Relaxed structures: Fd-3m ZnAl2S4(110) on Pm-3m SrTiO3(110)

1 cell of ZnAl2S4(110) on 3 of SrTiO3(110), with [1-10] along [1-11]; the film is strained by −4.2% and −4.2% in the plane and +3.4% along its normal. The learned potential PET-MAD placed the film on the substrate, for up to three pairs of terminations. DFT then relaxed up to 6 Å on each side of the interface, with the rest of the substrate held and the rest of the film rigid, and the same atoms of each slab alone.

The strained slab of Fd-3m ZnAl2S4(110) alone (24 Al, 48 S and 12 Zn atoms), relaxed in r2SCAN+rVV10:
84
Lattice="3.902 5.5182 0 -7.804 5.5182 0 0 0 35.84" pbc="T T F"
S -1.534 2.296 6.774
S -4.357 5.558 6.855
Al -2.58 4.2 7.36
Zn 0.904 6.649 8.298
S -5.402 8.589 8.329
Zn 0.269 2.271 8.414
S -7.458 5.54 8.378
S -1.464 5.861 8.404
Al -3.695 7.071 8.571
Al -5.475 4.663 8.789
S -3.7 3.193 9.024
S -2.672 8.579 10.114
Al -4.573 9.914 10.141
S 1.442 5.823 10.427
S -4.37 5.859 10.389
S -0.584 3.126 10.484
Al -2.464 4.487 10.519
Al -1.491 1.696 12.145
S -7.505 5.715 12.118
Zn -1.633 8.029 12.116
Al 0.447 4.47 12.165
S -1.516 5.763 12.207
S -5.386 8.779 12.153
S -3.366 3.163 12.26
Zn -5.473 6.571 12.305
S -0.573 3.129 13.836
S 1.46 5.833 13.836
Al -2.483 4.481 13.993
Al -4.434 10 13.995
S -4.391 5.833 14.151
S -2.526 8.646 14.153
Zn 0.378 2.463 15.818
S -3.41 3.23 15.819
Al -5.41 4.481 15.819
S -7.406 5.733 15.818
S -1.62 5.771 15.818
Zn 0.507 6.501 15.819
Al -3.459 7.239 15.818
S -5.298 8.709 15.818
S -4.393 5.833 17.484
S -2.524 8.647 17.485
Al -2.483 4.482 17.644
Al -4.434 9.999 17.642
S -0.575 3.128 17.802
S 1.462 5.833 17.8
Al -1.508 1.721 19.467
S -3.346 3.19 19.466
Al 0.443 4.481 19.467
S -1.553 5.733 19.467
S -7.473 5.771 19.466
Zn -5.346 6.501 19.468
Zn -1.573 7.981 19.467
S -5.361 8.748 19.468
S -0.573 3.129 21.133
S 1.46 5.833 21.133
Al -2.483 4.481 21.291
Al -4.434 10 21.292
S -4.391 5.833 21.448
S -2.526 8.646 21.45
Zn 0.402 6.578 22.997
S -3.384 3.262 23.146
Al -5.399 4.438 23.109
S -1.637 5.735 23.146
S -7.379 5.756 23.081
Al -3.414 7.245 23.113
S -5.316 8.675 23.083
Zn 0.31 2.509 23.165
S -4.345 5.796 24.726
S -2.523 8.649 24.837
Al -4.411 9.988 24.825
S 1.471 5.825 24.909
S -0.603 3.147 25.211
Al -2.491 4.485 25.162
Zn -5.53 6.632 26.314
Al -1.795 1.66 26.641
Al 0.407 4.764 26.639
S 0.261 0.386 26.665
S 2.299 3.256 26.656
S -3.38 3.196 26.897
S -1.566 5.759 26.888
Zn -1.68 8.053 27.164
Al -4.342 9.929 28.218
S 1.569 5.747 28.491
S -2.735 8.797 29.052
